Relaxed surfaces of Hf4Zr2N5 (C2/m)

Miller indices refer to the conventional cell with roughly a = 5.6 Å, b = 9.6 Å, c = 5.6 Å, beta = 109.5°. A slab's termination, or an adsorbate's site, needn't be the most stable one. Unless it was free, the lattice is the bulk crystal's, which may come from another functional.

A (10-1) slab (16 Hf, 20 N and 8 Zr atoms), relaxed in r2SCAN:
44
Lattice="6.4366 0 0 0 9.6535 0 0 0 21.8425" pbc="T T F"
N 1.613 1.678 7.442
N 4.84 4.827 7.449
N 1.613 7.976 7.442
N 4.851 1.667 7.478
N 4.851 7.986 7.478
Zr 0.037 0 7.615
Zr 3.211 0 7.589
Hf 3.28 3.142 7.632
Hf 6.397 3.171 7.612
Hf 3.28 6.512 7.632
Hf 6.397 6.482 7.612
N 0.001 0 9.736
N 0.017 3.143 9.725
N 3.224 3.187 9.749
N 0.017 6.51 9.725
N 3.224 6.466 9.749
Hf 1.632 1.598 9.821
Hf 4.84 1.617 9.841
Zr 4.828 4.827 9.769
Hf 4.84 8.037 9.841
Hf 1.632 8.055 9.821
Zr 1.63 4.827 9.866
Zr 6.434 0 11.977
Hf 3.224 3.21 12.001
Hf 6.432 3.229 12.022
Hf 3.224 6.443 12.001
Hf 6.432 6.425 12.022
Zr 3.236 0 12.073
N 4.84 1.639 12.093
N 1.61 1.684 12.118
N 1.627 4.827 12.107
N 1.61 7.97 12.118
N 4.84 8.014 12.093
Hf 1.667 1.656 14.231
Hf 4.784 1.685 14.211
Zr 1.59 4.827 14.227
Hf 1.667 7.998 14.231
Hf 4.784 7.968 14.211
Zr 4.853 4.827 14.253
N 3.224 0 14.393
N 0.015 3.149 14.401
N 3.213 3.16 14.364
N 0.015 6.505 14.401
N 3.213 6.494 14.364

A (10-1) slab with CO added as an adsorbate (1 C, 16 Hf, 20 N, 1 O and 8 Zr atoms), relaxed in r2SCAN with the first 22 atoms held:
46
Lattice="6.4366 0 0 0 9.6535 0 0 0 21.8425" pbc="T T F"
N 1.613 1.678 6.192
N 4.851 1.667 6.228
N 4.84 4.827 6.199
N 1.613 7.976 6.192
N 4.851 7.986 6.228
Zr 3.211 0 6.339
Zr 0.037 0 6.365
Hf 3.28 3.142 6.382
Hf 6.397 3.171 6.362
Hf 3.28 6.512 6.382
Hf 6.397 6.482 6.362
N 0.001 0 8.486
N 0.017 3.143 8.475
N 3.224 3.187 8.499
Zr 4.828 4.827 8.519
N 0.017 6.51 8.475
N 3.224 6.466 8.499
Hf 1.632 1.598 8.571
Hf 4.84 1.617 8.591
Zr 1.63 4.827 8.616
Hf 4.84 8.037 8.591
Hf 1.632 8.055 8.571
Zr 0.029 0 10.774
Zr 3.236 0 10.772
N 4.849 1.627 10.842
Hf 0.005 3.227 10.768
Hf 3.218 3.218 10.762
Hf 0.005 6.427 10.768
Hf 3.218 6.435 10.762
N 4.849 8.026 10.842
N 1.605 1.675 10.879
N 1.615 4.827 10.857
N 1.605 7.978 10.879
Hf 4.787 1.653 12.932
Hf 4.788 7.999 12.932
N 3.277 0 13.006
Hf 1.618 1.613 13.036
Zr 1.597 4.826 12.988
Zr 4.822 4.826 12.963
Hf 1.618 8.041 13.036
N 0.013 3.182 13.13
N 3.182 3.181 13.132
N 0.013 6.471 13.13
N 3.182 6.472 13.131
C 6.337 0 13.219
O 0.92 -0.001 14.281
